Relaxed structures from a DFT study of interstitial P in SiC (P63mc)

They can include metastable forms and reference structures, such as a clean host or a free molecule. Learned potentials proposed many of the starting structures, and made any amorphous part.

A periodic cell (C48PSi48, charge +1), relaxed in DD-RSH-CAM:
97
Lattice="0 0 10.0772 9.2335 5.3309 0 0 10.6619 0" pbc="T T T"
Si 4.618 2.676 0.015
Si 1.587 2.758 0.006
Si 0.009 5.337 0.014
Si 3.127 5.336 0.026
Si 6.249 5.311 0.038
Si 4.622 7.993 0.02
Si 3.067 10.664 0.018
Si 6.111 10.674 0.027
Si 1.612 7.899 0.065
Si 7.63 13.205 0.055
P 8.743 15.287 0.502
C 1.544 2.656 1.889
C 0.007 5.325 1.897
C 3.087 5.321 1.91
C 6.165 5.329 1.941
C 1.562 7.967 1.949
C 4.619 7.988 1.907
C 7.699 7.985 1.882
C 3.07 10.654 1.912
C 6.147 10.653 1.909
C 4.624 13.321 1.906
C 7.685 13.276 1.962
C 0.037 10.558 2.094
Si 0.007 1.755 2.51
Si 1.543 4.443 2.525
Si 4.614 4.435 2.535
Si 6.153 7.104 2.535
Si 4.622 9.76 2.53
Si 7.698 9.778 2.52
Si 3.084 12.434 2.53
Si 0.005 7.084 2.565
Si 3.098 7.085 2.561
Si 1.593 9.726 2.618
Si 6.142 12.413 2.564
Si 7.647 15.055 2.643
C 0.003 1.772 4.43
C 4.607 4.435 4.422
C 1.54 4.458 4.411
C 3.088 7.108 4.45
C 6.16 7.111 4.427
C 4.629 9.767 4.42
C 7.701 9.798 4.402
C 3.081 12.437 4.423
C 0.007 7.115 4.455
C 1.555 9.767 4.513
C 6.152 12.442 4.452
C 7.684 15.096 4.53
Si 1.551 2.691 5.013
Si 6.123 5.33 5.047
Si 7.693 8.033 5.001
Si 3.114 10.66 5.046
Si 6.159 10.667 5.048
Si 0.003 0.008 5.088
Si 4.615 2.668 5.057
Si 0.006 5.339 5.052
Si 3.082 5.334 5.054
Si 1.55 7.982 5.09
Si 4.625 7.998 5.061
Si 7.697 13.311 5.095
C 1.56 2.728 6.885
C 4.619 2.677 6.942
C 0.007 5.348 6.943
C 6.102 5.321 6.911
C 3.082 5.351 6.939
C 7.689 8.081 6.86
C 3.139 10.654 6.917
C 6.161 10.684 6.933
C 1.547 7.996 6.973
C 4.622 8.006 6.951
C 7.704 13.326 6.978
C 0.001 0.054 7.159
Si 7.508 6.357 7.441
Si 1.723 0.999 7.472
Si 0.007 3.581 7.547
Si 3.103 3.593 7.572
Si 1.553 6.213 7.592
Si 4.604 6.234 7.601
Si 0.013 8.816 7.644
Si 3.087 8.885 7.59
Si 6.142 8.927 7.572
Si 7.694 11.54 7.591
Si 4.646 11.571 7.583
Si 6.157 14.214 7.582
Si 9.217 5.946 9.115
C 1.705 1.071 9.331
C 7.472 6.514 9.252
C 0.007 3.571 9.45
C 3.119 3.6 9.465
C 1.583 6.167 9.48
C 4.65 6.219 9.49
C 0.031 8.575 9.541
C 3.067 8.887 9.482
C 6.099 8.955 9.465
C 7.662 11.476 9.476
C 4.601 11.569 9.476
C 6.169 14.195 9.461
Si 7.637 8.127 10.071

A periodic cell (C48PSi48, net moment 1 μB), relaxed in DD-RSH-CAM:
97
Lattice="0 0 10.0772 9.2335 5.3309 0 0 10.6619 0" pbc="T T T"
Si 3.102 5.307 0.028
Si 4.647 7.989 0.025
C 9.212 5.348 1.825
C 7.653 13.347 1.804
C 1.541 2.66 1.874
C 3.096 5.325 1.91
C 6.154 5.333 1.876
C 1.527 7.996 1.917
C 4.626 7.987 1.908
C 7.692 8 1.874
C 9.23 10.629 1.863
C 3.099 10.675 1.868
C 6.158 10.656 1.882
C 4.61 13.322 1.869
Si 1.528 9.835 2.425
Si 9.146 12.413 2.402
Si 3.074 1.778 2.515
Si 1.547 4.436 2.509
Si 4.631 4.423 2.519
Si 7.689 4.444 2.469
Si 3.088 7.1 2.543
Si 6.17 7.105 2.522
Si 9.226 7.122 2.494
Si 4.62 9.766 2.518
Si 7.694 9.773 2.531
Si 6.137 12.433 2.496
C 8.858 12.376 4.195
C 1.469 10.025 4.265
C 3.048 1.766 4.41
C 1.569 4.441 4.393
C 4.677 4.368 4.407
C 3.331 6.987 4.443
C 6.222 7.106 4.413
C 9.21 7.198 4.387
C 4.607 9.751 4.413
C 7.709 9.8 4.421
C 6.039 12.402 4.389
C 7.703 15.102 4.375
Si 0.653 8.487 4.695
Si 1.536 2.677 5.026
Si 6.171 5.33 5.026
Si 0.065 5.398 5.045
Si 9.182 5.478 5.024
Si 7.708 8.048 5.035
Si 3.07 10.646 5.028
Si 6.156 10.65 5.03
Si 4.575 13.288 5.037
Si 7.509 13.303 5.013
Si 3.16 5.211 5.051
Si 4.729 7.995 5.06
P 1.948 7.213 5.528
C 0.021 0.014 6.901
C 1.559 2.662 6.917
C 0.018 5.328 6.947
C 6.183 5.319 6.909
C 4.67 7.984 6.946
C 7.718 7.993 6.92
C 3.091 10.638 6.92
C 6.171 10.644 6.92
C 4.628 13.3 6.919
C 7.692 13.3 6.898
C 3.139 5.277 6.96
C 1.708 7.928 7.174
Si 0.017 3.544 7.549
Si 7.71 6.216 7.545
Si 0.045 8.862 7.467
Si 1.56 11.547 7.546
Si 4.639 11.534 7.545
Si 6.163 14.205 7.54
Si 3.108 3.519 7.573
Si 4.654 6.199 7.572
Si 3.179 8.897 7.641
Si 6.195 8.876 7.567
Si 7.707 11.531 7.552
Si 1.582 6.126 7.659
C 0.015 3.531 9.438
C 6.153 3.557 9.421
C 7.697 6.214 9.43
C 0.024 8.869 9.403
C 1.559 11.538 9.437
C 4.64 11.544 9.437
C 7.71 11.54 9.442
C 3.09 3.534 9.46
C 1.558 6.168 9.527
C 4.628 6.217 9.462
C 3.128 8.893 9.511
C 6.178 8.879 9.457
Si 0.003 10.651 10.025
Si 7.694 13.333 10.015
Si 1.55 2.65 10.068
Si 0.004 5.295 10.074
Si 6.162 5.327 10.064
Si 1.561 7.98 10.071
Si 7.708 7.987 10.067
Si 3.107 10.67 10.074
Si 6.172 10.655 10.072
Si 4.628 13.317 10.063

A periodic cell (C48PSi48, charge -1), relaxed in DD-RSH-CAM:
97
Lattice="0 0 10.0772 9.2335 5.3309 0 0 10.6619 0" pbc="T T T"
Si 0.017 0.009 0.018
Si 1.564 2.679 0.025
Si 3.089 5.347 0.006
Si 1.534 8.005 0.04
Si 4.628 7.989 0.022
Si 7.713 7.994 0.019
Si 3.088 10.652 0.019
Si 6.158 10.654 0.021
Si 9.222 10.664 0.042
Si 7.695 13.333 0.027
C 6.225 5.349 1.837
C 4.646 13.271 1.842
C 1.564 2.673 1.922
C 0.008 5.326 1.913
C 3.132 5.359 1.882
C 1.541 8 1.918
C 4.633 7.992 1.911
C 7.715 7.989 1.907
C 6.169 10.643 1.9
C 0.028 10.667 1.9
C 3.095 10.653 1.897
C 7.706 13.327 1.914
Si 4.739 4.38 2.43
Si 0.027 1.779 2.546
Si 0.004 7.098 2.545
Si 3.085 7.111 2.531
Si 6.173 7.092 2.526
Si 1.556 9.779 2.537
Si 4.628 9.764 2.537
Si 7.705 9.761 2.542
Si 6.176 12.415 2.541
Si 7.724 15.107 2.542
Si 1.586 4.455 2.576
Si 3.108 12.437 2.553
C 5.203 4.122 4.217
P 3.458 4.114 4.324
C 0.039 1.783 4.435
C 6.16 7.059 4.427
C 3.024 7.239 4.432
C 4.631 9.714 4.43
C 7.638 9.712 4.43
C 1.537 9.787 4.427
C 3.13 12.266 4.431
C 6.252 12.289 4.433
C 9.219 12.446 4.441
C 7.814 15.111 4.436
C 1.267 4.497 4.464
Si 6.278 5.291 5.047
Si 7.718 7.964 5.049
Si 7.704 13.331 5.047
Si 1.623 2.682 5.059
Si 4.634 7.966 5.058
Si 1.482 8.065 5.057
Si 3.098 10.563 5.058
Si 6.155 10.573 5.061
Si 0.058 10.688 5.057
Si 9.074 10.683 5.088
Si 4.742 13.137 5.08
Si 2.63 5.663 5.259
C 0.015 0.009 6.947
C 1.552 2.668 6.944
C 6.157 5.326 6.936
C 4.623 7.992 6.943
C 7.703 7.991 6.94
C 3.081 10.636 6.949
C 4.644 13.308 6.949
C 7.699 13.33 6.942
C 3.016 5.402 7.048
C 1.522 8.006 6.954
C 6.153 10.64 6.95
C 9.195 10.675 6.976
Si 3.087 3.566 7.523
Si 0.008 3.556 7.573
Si 4.621 6.231 7.573
Si 7.709 6.223 7.567
Si 3.078 8.871 7.585
Si 6.165 8.872 7.58
Si 4.62 11.525 7.576
Si 1.556 11.554 7.577
Si 7.671 11.556 7.595
Si 6.168 14.212 7.567
Si 9.228 14.23 7.581
Si 1.478 6.253 7.654
C 3.095 3.566 9.445
C 7.724 6.229 9.448
C 0.015 3.559 9.474
C 1.514 6.235 9.515
C 4.639 6.224 9.457
C 0.003 8.893 9.476
C 3.083 8.87 9.477
C 6.169 8.877 9.474
C 4.623 11.529 9.455
C 1.559 11.557 9.474
C 7.686 11.558 9.482
C 6.168 14.218 9.456
Si 6.188 5.341 10.058
Si 4.625 13.31 10.059

A periodic cell (C48PSi48, charge -2, net moment 1 μB), relaxed in DD-RSH-CAM:
97
Lattice="0 0 10.0772 9.2335 5.3309 0 0 10.6619 0" pbc="T T T"
Si 1.568 2.672 0.022
Si 1.537 7.999 0.034
Si 4.637 7.989 0.023
Si 7.719 7.995 0.021
Si 3.091 10.65 0.021
Si 0.019 10.669 0.019
Si 6.162 10.655 0.021
Si 9.23 10.668 0.034
Si 7.694 13.334 0.026
C 6.218 5.342 1.847
C 4.646 13.275 1.848
C 1.566 2.665 1.911
C 0.007 5.326 1.905
C 3.127 5.36 1.877
C 1.541 7.999 1.911
C 4.639 7.992 1.906
C 7.719 7.988 1.909
C 3.096 10.649 1.899
C 6.17 10.642 1.901
C 0.028 10.664 1.901
C 7.703 13.327 1.911
Si 4.715 4.382 2.452
Si 0.005 7.096 2.541
Si 3.087 7.113 2.533
Si 6.175 7.09 2.527
Si 1.556 9.772 2.543
Si 4.63 9.76 2.541
Si 7.709 9.762 2.547
Si 6.173 12.414 2.542
Si 7.721 15.105 2.543
Si 0.031 1.778 2.55
Si 1.58 4.444 2.572
Si 3.107 12.438 2.553
C 5.179 4.149 4.239
C 0.034 1.768 4.438
P 3.429 4.162 4.364
C 1.231 4.439 4.419
C 6.167 7.065 4.428
C 3.045 7.249 4.409
C 4.632 9.717 4.433
C 7.635 9.72 4.433
C 1.534 9.772 4.432
C 3.121 12.265 4.425
C 6.237 12.303 4.433
C 9.209 12.446 4.428
C 7.809 15.103 4.436
Si 1.619 2.675 5.05
Si 7.722 7.97 5.048
Si 7.701 13.325 5.046
Si 6.281 5.299 5.053
Si 1.49 8.028 5.069
Si 4.632 7.962 5.054
Si 3.093 10.56 5.054
Si 6.153 10.583 5.06
Si 0.055 10.676 5.057
Si 9.097 10.686 5.089
Si 4.718 13.157 5.07
Si 2.537 5.709 5.294
C 0.016 0.01 6.947
C 1.557 2.666 6.942
C 6.17 5.328 6.939
C 4.626 7.991 6.945
C 7.708 7.993 6.94
C 3.088 10.639 6.947
C 6.156 10.641 6.95
C 4.647 13.305 6.945
C 7.702 13.33 6.943
C 1.527 8.027 6.966
C 9.192 10.667 6.979
C 3.049 5.388 7.067
Si 3.098 3.571 7.525
Si 0.013 3.557 7.572
Si 4.628 6.222 7.574
Si 7.713 6.224 7.565
Si 1.492 6.251 7.609
Si 0.002 8.904 7.585
Si 3.08 8.877 7.587
Si 6.169 8.873 7.577
Si 4.623 11.528 7.57
Si 1.56 11.55 7.572
Si 7.677 11.552 7.591
Si 6.167 14.215 7.565
C 3.096 3.561 9.449
C 0.02 3.557 9.473
C 1.518 6.237 9.498
C 4.648 6.228 9.462
C 7.727 6.229 9.451
C 0.001 8.893 9.479
C 3.091 8.87 9.479
C 6.176 8.88 9.472
C 4.626 11.531 9.455
C 1.562 11.55 9.47
C 7.688 11.559 9.48
C 6.167 14.22 9.457
Si 6.188 5.343 10.067
Si 3.09 5.35 10.075
Si 4.624 13.312 10.064

A periodic cell (C48PSi48, charge -3), relaxed in DD-RSH-CAM:
97
Lattice="0 0 10.0772 9.2335 5.3309 0 0 10.6619 0" pbc="T T T"
Si 4.625 2.677 0.005
Si 0.001 5.32 0.007
Si 3.076 5.332 0.011
Si 6.142 5.349 0.022
Si 4.603 8.012 0.015
Si 7.672 8.015 0.001
Si 6.147 10.671 0.007
Si 7.7 13.326 0.017
C 1.561 2.696 1.849
C 1.538 7.971 1.848
C 3.104 10.699 1.838
C 4.624 2.681 1.881
C 0.002 5.327 1.886
C 3.086 5.345 1.89
C 6.145 5.348 1.898
C 9.203 5.33 1.858
C 4.612 8.012 1.901
C 7.674 8.028 1.861
C 6.151 10.672 1.887
C 7.691 13.325 1.895
Si 0.017 1.824 2.484
Si 3.07 1.787 2.526
Si 7.687 4.447 2.526
Si 1.551 4.455 2.526
Si 4.615 4.453 2.532
Si 0.009 7.109 2.511
Si 6.159 7.127 2.524
Si 1.593 9.774 2.484
Si 4.602 9.789 2.543
Si 7.691 9.783 2.529
Si 6.152 12.443 2.532
Si 3.067 7.134 2.557
C 2.054 9.467 4.191
C 9.216 7.527 4.29
P 0.963 0.622 4.366
C 3.22 1.872 4.394
C 7.519 4.361 4.389
C 1.599 4.52 4.415
C 4.627 4.465 4.423
C 0.008 7.075 4.387
C 3.121 7.071 4.438
C 6.172 7.128 4.419
C 4.719 9.793 4.428
C 7.7 9.831 4.42
C 6.176 12.425 4.42
Si 1.613 2.746 5.027
Si 0.029 5.331 5.021
Si 3.116 5.352 5.04
Si 6.136 5.357 5.039
Si 4.618 8.018 5.026
Si 7.679 8.061 5.041
Si 3.147 10.694 5.012
Si 6.192 10.684 5.04
Si 7.721 13.284 5.047
Si 4.7 13.372 5.028
Si 1.507 8 5.072
Si 9.039 15.303 5.393
C 1.543 2.683 6.916
C 4.632 2.675 6.926
C 0.004 5.334 6.924
C 3.087 5.323 6.932
C 6.141 5.34 6.939
C 4.621 8.001 6.924
C 7.681 8.013 6.934
C 3.081 10.66 6.916
C 6.158 10.666 6.932
C 1.571 7.964 6.971
C 7.669 13.298 6.957
C 9.149 5.33 7.117
Si 1.513 0.885 7.495
Si 0.001 3.555 7.545
Si 3.088 3.553 7.55
Si 4.618 11.558 7.545
Si 6.161 3.556 7.572
Si 1.557 6.203 7.565
Si 4.607 6.23 7.563
Si 7.657 6.247 7.6
Si 0.004 8.841 7.564
Si 3.083 8.884 7.555
Si 6.144 8.897 7.554
Si 7.691 11.541 7.57
C 1.531 0.893 9.425
C 3.09 3.56 9.441
C 6.137 8.902 9.447
C 9.228 8.881 9.442
C 4.625 11.57 9.435
C 6.164 3.571 9.464
C 1.538 6.197 9.451
C 4.605 6.234 9.459
C 7.654 6.247 9.478
C 3.074 8.896 9.452
C 7.697 11.544 9.464
C 9.232 14.187 9.469
Si 1.546 2.664 10.059
Si 9.209 5.325 10.057
Si 1.534 7.979 10.073
Si 3.077 10.686 10.056

A periodic cell (C48PSi48, charge +2, net moment 1 μB), relaxed in HSE06:
97
Lattice="0 0 10.0772 9.2335 5.3309 0 0 10.6619 0" pbc="T T T"
Si 1.544 2.696 0.032
Si 7.695 8.024 0.027
Si 0.005 10.66 0.026
C 1.554 7.931 1.81
C 7.679 13.275 1.824
C 1.537 2.676 1.918
C 0 5.325 1.883
C 3.077 5.321 1.871
C 6.098 5.352 1.855
C 4.621 7.995 1.888
C 7.697 8.007 1.913
C 3.143 10.683 1.85
C 6.16 10.654 1.875
C 4.617 13.326 1.884
C 0.006 10.615 2.107
Si 7.501 4.338 2.403
Si 1.746 9.653 2.387
Si 3.082 1.787 2.521
Si 4.59 4.433 2.519
Si 1.545 4.466 2.524
Si 0 7.092 2.485
Si 3.101 7.077 2.508
Si 6.155 7.119 2.525
Si 4.646 9.766 2.525
Si 7.689 9.794 2.526
Si 6.135 12.41 2.509
Si 9.23 7.187 2.572
Si 0.017 10.019 4.01
C 1.762 9.527 4.226
C 7.526 14.923 4.268
C 3.057 1.791 4.412
C 4.633 4.436 4.412
C 1.575 4.527 4.411
C 0.001 7.11 4.388
C 3.14 7.057 4.402
C 6.184 7.116 4.418
C 4.615 9.773 4.418
C 7.664 9.845 4.415
C 6.117 12.403 4.403
C 9.219 7.448 4.49
Si 4.62 2.667 5.035
Si 0.001 5.345 5.034
Si 3.126 5.335 5.043
Si 6.165 5.337 5.035
Si 1.605 7.882 5.018
Si 4.625 8 5.037
Si 3.065 10.667 5.035
Si 6.123 10.672 5.045
Si 7.647 13.24 5.026
Si 1.624 2.816 5.077
Si 7.614 8.128 5.091
P 0.294 0.712 5.485
C 4.617 2.684 6.92
C 0 5.349 6.915
C 6.177 5.349 6.927
C 3.091 5.35 6.923
C 1.541 8.019 6.899
C 4.62 8.014 6.922
C 3.061 10.678 6.935
C 6.149 10.683 6.925
C 7.694 13.349 6.906
C 1.555 2.713 6.968
C 7.676 8.041 6.968
C 9.218 5.455 7.1
Si 6.154 3.568 7.55
Si 1.542 6.227 7.541
Si 4.618 6.241 7.549
Si 0 8.901 7.528
Si 3.085 8.897 7.549
Si 4.624 11.573 7.549
Si 7.695 11.559 7.545
Si -0.001 3.591 7.582
Si 3.103 3.59 7.58
Si 7.635 6.289 7.643
Si 6.137 8.921 7.58
Si 1.604 0.956 7.665
C 6.157 3.566 9.441
C 1.541 6.211 9.422
C 4.613 6.236 9.436
C 0.004 8.903 9.445
C 3.084 8.896 9.44
C 7.701 11.546 9.429
C 4.631 11.567 9.435
C 1.554 0.906 9.542
C 0.003 3.56 9.47
C 3.086 3.563 9.466
C 7.691 6.234 9.53
C 6.156 8.895 9.466
Si 1.552 7.976 10.02
Si 7.687 13.312 10.028
Si 4.622 2.673 10.072
Si 0.003 5.338 10.069
Si 3.081 5.339 10.063
Si 6.124 5.341 10.06
Si 4.619 8.005 10.075
Si 3.12 10.672 10.061
Si 6.16 10.67 10.067

A periodic cell (C48PSi48, charge +2, net moment 1 μB), relaxed in DD-RSH-CAM:
97
Lattice="0 0 10.0772 9.2335 5.3309 0 0 10.6619 0" pbc="T T T"
Si 1.545 2.696 0.032
Si 7.695 8.024 0.027
Si 0.005 10.66 0.023
C 1.554 7.931 1.81
C 7.679 13.275 1.824
C 1.537 2.676 1.918
C 0 5.325 1.883
C 3.077 5.321 1.871
C 6.098 5.353 1.854
C 4.621 7.996 1.888
C 7.697 8.007 1.913
C 3.143 10.684 1.85
C 6.16 10.654 1.875
C 4.617 13.326 1.884
C 0.006 10.614 2.107
Si 7.5 4.338 2.403
Si 1.745 9.653 2.387
Si 3.082 1.787 2.521
Si 4.59 4.433 2.519
Si 1.545 4.466 2.524
Si 0 7.093 2.484
Si 3.101 7.077 2.508
Si 6.155 7.119 2.525
Si 4.645 9.766 2.525
Si 7.688 9.793 2.526
Si 6.134 12.41 2.51
Si 9.23 7.186 2.572
Si 0.017 10.018 4.01
C 1.763 9.527 4.226
C 7.524 14.923 4.267
C 3.057 1.792 4.411
C 4.633 4.436 4.412
C 1.575 4.527 4.412
C 0.001 7.111 4.388
C 3.14 7.056 4.402
C 6.184 7.116 4.418
C 4.615 9.773 4.419
C 7.664 9.845 4.415
C 6.117 12.402 4.403
C 9.219 7.448 4.491
Si 4.62 2.668 5.035
Si 0.001 5.345 5.034
Si 3.126 5.335 5.043
Si 6.165 5.338 5.035
Si 1.605 7.882 5.017
Si 4.625 8.001 5.037
Si 3.065 10.668 5.035
Si 6.123 10.672 5.045
Si 7.647 13.24 5.025
Si 1.623 2.815 5.077
Si 7.615 8.128 5.09
P 0.295 0.71 5.485
C 4.617 2.684 6.92
C 0 5.349 6.915
C 6.176 5.348 6.927
C 3.091 5.35 6.923
C 1.541 8.019 6.899
C 4.62 8.014 6.922
C 3.062 10.678 6.935
C 6.149 10.682 6.925
C 7.694 13.348 6.905
C 1.555 2.714 6.968
C 7.676 8.041 6.968
C 9.218 5.455 7.102
Si 6.154 3.568 7.55
Si 1.542 6.226 7.541
Si 4.617 6.241 7.549
Si 0 8.901 7.527
Si 3.085 8.898 7.549
Si 4.624 11.573 7.549
Si 7.695 11.559 7.546
Si -0.001 3.591 7.582
Si 3.103 3.59 7.58
Si 7.635 6.289 7.643
Si 6.137 8.921 7.58
Si 1.604 0.956 7.665
C 6.157 3.566 9.441
C 1.541 6.212 9.423
C 4.614 6.236 9.436
C 0.004 8.902 9.445
C 3.084 8.896 9.44
C 7.701 11.546 9.429
C 4.631 11.567 9.435
C 1.554 0.907 9.542
C 0.004 3.561 9.47
C 3.086 3.563 9.466
C 7.691 6.235 9.53
C 6.156 8.895 9.467
Si 1.552 7.976 10.02
Si 7.686 13.312 10.028
Si 4.622 2.673 10.072
Si 0.003 5.338 10.069
Si 3.081 5.339 10.063
Si 6.124 5.342 10.06
Si 4.619 8.005 10.075
Si 3.12 10.672 10.061
Si 6.16 10.67 10.067

A periodic cell (C48PSi48, charge +2, atomic moments summing to 0.5 μB), relaxed in r2SCAN:
97
Lattice="0 0 10.0772 9.2335 5.3309 0 0 10.6619 0" pbc="T T T"
Si 3.11 5.321 0.006
Si 4.61 7.993 0
Si 6.108 10.658 0.005
Si 7.611 13.181 0.04
Si 1.62 7.867 0.051
P 8.932 15.284 0.448
C 1.538 2.643 1.866
C 3.083 5.309 1.886
C 6.171 5.313 1.897
C 1.558 7.952 1.928
C 4.613 7.977 1.884
C 7.692 7.974 1.861
C 3.059 10.643 1.889
C 6.142 10.643 1.886
C 9.232 10.644 1.875
C 4.616 13.307 1.883
C 7.679 13.278 1.93
C 0.018 10.537 2.061
Si -0.001 1.76 2.488
Si 1.536 4.433 2.505
Si 4.608 4.419 2.51
Si 0.001 7.07 2.544
Si 3.095 7.071 2.542
Si 6.148 7.094 2.511
Si 4.617 9.749 2.51
Si 7.691 9.766 2.503
Si 3.078 12.424 2.51
Si 6.131 12.403 2.542
Si 1.599 9.703 2.604
Si 7.63 15.037 2.624
C 1.533 4.446 4.388
C 4.603 4.426 4.396
C 3.079 7.098 4.428
C 6.151 7.098 4.402
C 9.23 7.09 4.405
C 4.622 9.758 4.396
C 7.693 9.782 4.384
C 3.076 12.428 4.401
C 6.149 12.432 4.427
C 9.232 12.433 4.431
C 1.546 9.758 4.49
C 7.681 15.088 4.502
Si 1.546 2.681 4.99
Si 3.074 5.323 5.028
Si 6.114 5.322 5.022
Si 4.616 7.989 5.036
Si 7.683 8.017 4.984
Si 3.111 10.652 5.023
Si 6.154 10.655 5.026
Si 9.231 10.656 5.029
Si 4.612 13.32 5.035
Si 9.232 5.332 5.061
Si 1.54 7.969 5.067
Si 7.691 13.298 5.071
C 7.678 8.06 6.85
C 1.553 2.717 6.862
C 4.615 2.667 6.923
C 3.071 5.339 6.912
C 6.09 5.309 6.889
C 4.612 7.997 6.926
C 3.135 10.641 6.893
C 6.156 10.673 6.909
C 9.232 10.667 6.919
C 1.538 7.986 6.952
C 7.695 13.317 6.957
C 9.227 5.375 7.143
Si 7.488 6.338 7.427
Si 1.732 11.655 7.443
Si 3.097 3.583 7.547
Si 6.132 8.917 7.546
Si 9.232 8.901 7.522
Si 1.543 6.199 7.564
Si 4.586 6.227 7.563
Si 0.003 8.803 7.61
Si 3.079 8.874 7.565
Si 7.688 11.527 7.563
Si 4.643 11.56 7.558
Si 6.15 14.205 7.56
Si 9.218 5.97 9.048
C 1.71 1.069 9.307
C 7.471 6.465 9.264
C 3.116 3.59 9.441
C 6.097 8.936 9.44
C 9.232 8.884 9.427
C 1.569 6.15 9.453
C 4.619 6.22 9.457
C 0.017 8.548 9.529
C 3.052 8.878 9.458
C 7.658 11.468 9.451
C 4.601 11.557 9.452
C 6.175 14.201 9.45
Si 4.613 2.664 10.075
Si 1.585 2.753 10.064
Si 6.167 5.325 10.075
Si 7.631 8.108 10.058
Si 9.232 10.649 10.071
Si 3.069 10.656 10.074

A periodic cell (C48PSi48, atomic moments summing to 0.4 μB), relaxed in r2SCAN:
97
Lattice="0 0 10.0772 9.2335 5.3309 0 0 10.6619 0" pbc="T T T"
Si 6.246 5.307 0.006
Si 1.597 7.902 0.02
Si 7.636 13.213 0.018
P 8.755 15.253 0.49
C 1.563 2.655 1.866
C 0.001 5.304 1.873
C 3.083 5.307 1.881
C 6.159 5.313 1.908
C 1.557 7.944 1.906
C 4.61 7.975 1.878
C 7.667 7.987 1.861
C 3.065 10.639 1.88
C 6.138 10.638 1.879
C 7.677 13.242 1.928
C 4.621 13.308 1.878
C 0.028 10.484 2.135
Si 0.001 1.728 2.425
Si 1.542 4.427 2.507
Si 4.611 4.422 2.511
Si 0 7.066 2.536
Si 3.09 7.068 2.527
Si 6.142 7.087 2.512
Si 4.614 9.745 2.505
Si 7.686 9.762 2.504
Si 3.083 12.418 2.508
Si 6.137 12.394 2.535
Si 1.599 9.693 2.599
Si 7.636 15.02 2.61
C 1.534 4.437 4.392
C 4.602 4.418 4.399
C 0.002 7.099 4.425
C 3.083 7.086 4.416
C 6.154 7.09 4.402
C 9.231 7.08 4.363
C 4.622 9.75 4.396
C 7.695 9.777 4.384
C 3.075 12.416 4.398
C 6.144 12.419 4.421
C 1.569 9.736 4.469
C 7.658 15.063 4.48
Si 1.531 2.657 4.99
Si 0 5.324 5.027
Si 3.076 5.315 5.029
Si 6.127 5.309 5.035
Si 4.62 7.978 5.033
Si 7.699 7.998 4.979
Si 3.1 10.64 5.035
Si 6.153 10.647 5.026
Si 4.608 13.31 5.031
Si 9.229 15.965 5.032
Si 1.548 7.968 5.064
Si 7.686 13.297 5.067
C 7.693 8.04 6.844
C 1.543 2.688 6.867
C 0.001 5.335 6.915
C 3.08 5.333 6.912
C 6.126 5.316 6.899
C 1.538 7.983 6.945
C 4.615 7.989 6.92
C 3.101 10.648 6.905
C 6.151 10.665 6.908
C 4.614 13.322 6.912
C 7.7 13.311 6.949
C 9.227 5.34 6.954
Si 7.629 6.279 7.441
Si 1.589 0.922 7.469
Si 0 3.561 7.506
Si 3.088 3.565 7.533
Si 6.144 8.899 7.533
Si 6.155 14.205 7.547
Si 1.546 6.205 7.559
Si 4.617 6.217 7.569
Si 0.004 8.872 7.58
Si 3.077 8.876 7.556
Si 7.688 11.531 7.56
Si 4.619 11.553 7.552
C 7.453 6.509 9.232
C 1.716 1.065 9.307
C 0.002 3.554 9.412
C 3.136 3.613 9.427
C 6.071 8.967 9.428
C 7.664 11.476 9.449
C 4.597 11.569 9.447
C 6.166 14.189 9.429
C 1.569 6.161 9.451
C 4.644 6.22 9.46
C 0.03 8.616 9.482
C 3.059 8.882 9.451
Si 9.213 6.346 9.748
Si 4.622 2.673 10.064
Si 1.63 2.775 10.065
Si 0.002 5.322 10.067
Si 3.124 5.341 10.073
Si 4.608 7.99 10.068
Si 7.587 8.139 10.053
Si 3.061 10.661 10.065
Si 6.104 10.68 10.074
